Relaxed surfaces of BiSb3Lu4 (Pm-3m)

Miller indices refer to the conventional cell with roughly a = 6.1 Å. A slab's termination, or an adsorbate's site, needn't be the most stable one. Unless it was free, the lattice is the bulk crystal's, which may come from another functional.

A (100) slab (2 Bi, 8 Lu and 6 Sb atoms), relaxed in RPBE with the first 8 atoms held:
16
Lattice="6.1959 0 0 0 6.1959 0 0 0 24.5338" pbc="T T F"
Bi 0 0 6.098
Sb 3.098 3.098 6.3
Lu 3.098 0 6.509
Lu 0 3.098 6.509
Lu 0 0 9.468
Sb 3.098 0 9.468
Sb 0 3.098 9.468
Lu 3.098 3.098 9.468
Bi 0 0 12.527
Sb 3.098 3.098 12.513
Lu 3.098 0 12.613
Lu 0 3.098 12.613
Lu 3.098 3.098 15.481
Lu 0 0 15.558
Sb 3.098 0 15.785
Sb 0 3.098 15.785

A (100) slab with H added as an adsorbate (2 Bi, 1 H, 8 Lu and 6 Sb atoms), relaxed in RPBE with the first 8 atoms held:
17
Lattice="6.1959 0 0 0 6.1959 0 0 0 24.5338" pbc="T T F"
Sb 3.098 0 6.254
Sb 0 3.098 6.254
Lu 0 0 6.446
Lu 3.098 3.098 6.511
Bi 0 0 9.468
Lu 3.098 0 9.468
Lu 0 3.098 9.468
Sb 3.098 3.098 9.468
Sb 6.178 3.126 12.515
Sb 3.126 6.178 12.515
Lu 0.03 0.03 12.626
Lu 3.082 3.082 12.57
Lu 5.931 3.357 15.483
Lu 3.357 5.931 15.483
Sb 2.832 2.832 15.703
Bi 0.299 0.299 15.934
H 4.686 4.686 16.547

A (100) slab with H added as an adsorbate (2 Bi, 1 H, 8 Lu and 6 Sb atoms), relaxed in RPBE with the first 8 atoms held:
17
Lattice="6.1959 0 0 0 6.1959 0 0 0 24.5338" pbc="T T F"
Bi 0 0 6.098
Sb 3.098 3.098 6.3
Lu 3.098 0 6.509
Lu 0 3.098 6.509
Lu 0 0 9.468
Sb 3.098 0 9.468
Sb 0 3.098 9.468
Lu 3.098 3.098 9.468
Bi 0.017 0.012 12.543
Sb 3.077 3.076 12.523
Lu 6.177 3.108 12.582
Lu 3.112 6.177 12.582
Lu 2.858 2.864 15.501
Lu 0.256 0.26 15.578
Sb 5.94 3.37 15.731
Sb 3.37 5.941 15.732
H 1.57 1.575 16.58

A (100) slab with H added as an adsorbate (2 Bi, 1 H, 8 Lu and 6 Sb atoms), relaxed in RPBE with the first 8 atoms held:
17
Lattice="6.1959 0 0 0 6.1959 0 0 0 24.5338" pbc="T T F"
Sb 3.098 0 6.254
Sb 0 3.098 6.254
Lu 0 0 6.446
Lu 3.098 3.098 6.511
Bi 0 0 9.468
Lu 3.098 0 9.468
Lu 0 3.098 9.468
Sb 3.098 3.098 9.468
Lu 3.098 3.098 12.444
Sb 3.098 0 12.537
Sb 0 3.098 12.537
Lu 0 0 12.652
Lu 3.098 0 15.465
Lu 0 3.098 15.465
Bi 0 0 15.995
Sb 3.098 3.098 16.003
H 3.098 3.098 17.737

A (100) slab (2 Bi, 8 Lu and 6 Sb atoms), relaxed in RPBE with the first 8 atoms held:
16
Lattice="6.1959 0 0 0 6.1959 0 0 0 24.5338" pbc="T T F"
Sb 3.098 0 6.254
Sb 0 3.098 6.254
Lu 0 0 6.446
Lu 3.098 3.098 6.511
Bi 0 0 9.468
Lu 3.098 0 9.468
Lu 0 3.098 9.468
Sb 3.098 3.098 9.468
Sb 6.188 3.091 12.504
Sb 3.091 6.188 12.504
Lu 3.09 3.09 12.598
Lu 6.189 6.189 12.654
Lu 6.189 3.084 15.474
Lu 3.084 6.189 15.474
Sb 3.09 3.09 15.728
Bi 6.181 6.181 15.963

A (100) slab with CO added as an adsorbate (2 Bi, 1 C, 8 Lu, 1 O and 6 Sb atoms), relaxed in RPBE with the first 8 atoms held:
18
Lattice="6.1959 0 0 0 6.1959 0 0 0 24.5338" pbc="T T F"
Bi 0 0 6.098
Sb 3.098 3.098 6.3
Lu 3.098 0 6.509
Lu 0 3.098 6.509
Lu 0 0 9.468
Sb 3.098 0 9.468
Sb 0 3.098 9.468
Lu 3.098 3.098 9.468
Bi 0 0.001 12.519
Sb 3.096 3.099 12.515
Lu 3.098 0.001 12.622
Lu 6.194 3.099 12.622
Lu 3.094 3.099 15.483
Lu 6.193 0.002 15.601
Sb 3.093 0.001 15.798
Sb 6.192 3.1 15.798
C 6.137 6.177 18.06
O 6.108 6.166 19.206

A (100) slab with CO added as an adsorbate (2 Bi, 1 C, 8 Lu, 1 O and 6 Sb atoms), relaxed in RPBE with the first 8 atoms held:
18
Lattice="6.1959 0 0 0 6.1959 0 0 0 24.5338" pbc="T T F"
Sb 3.098 0 6.254
Sb 0 3.098 6.254
Lu 0 0 6.446
Lu 3.098 3.098 6.511
Bi 0 0 9.468
Lu 3.098 0 9.468
Lu 0 3.098 9.468
Sb 3.098 3.098 9.468
Sb 3.096 0 12.497
Sb 6.193 3.099 12.506
Lu 3.096 3.098 12.609
Lu 6.194 0.001 12.658
Lu 3.094 0.001 15.525
Lu 6.193 3.099 15.471
Sb 3.094 3.1 15.747
Bi 6.192 0.001 15.955
C 3.091 0.033 17.981
O 3.089 0.05 19.128
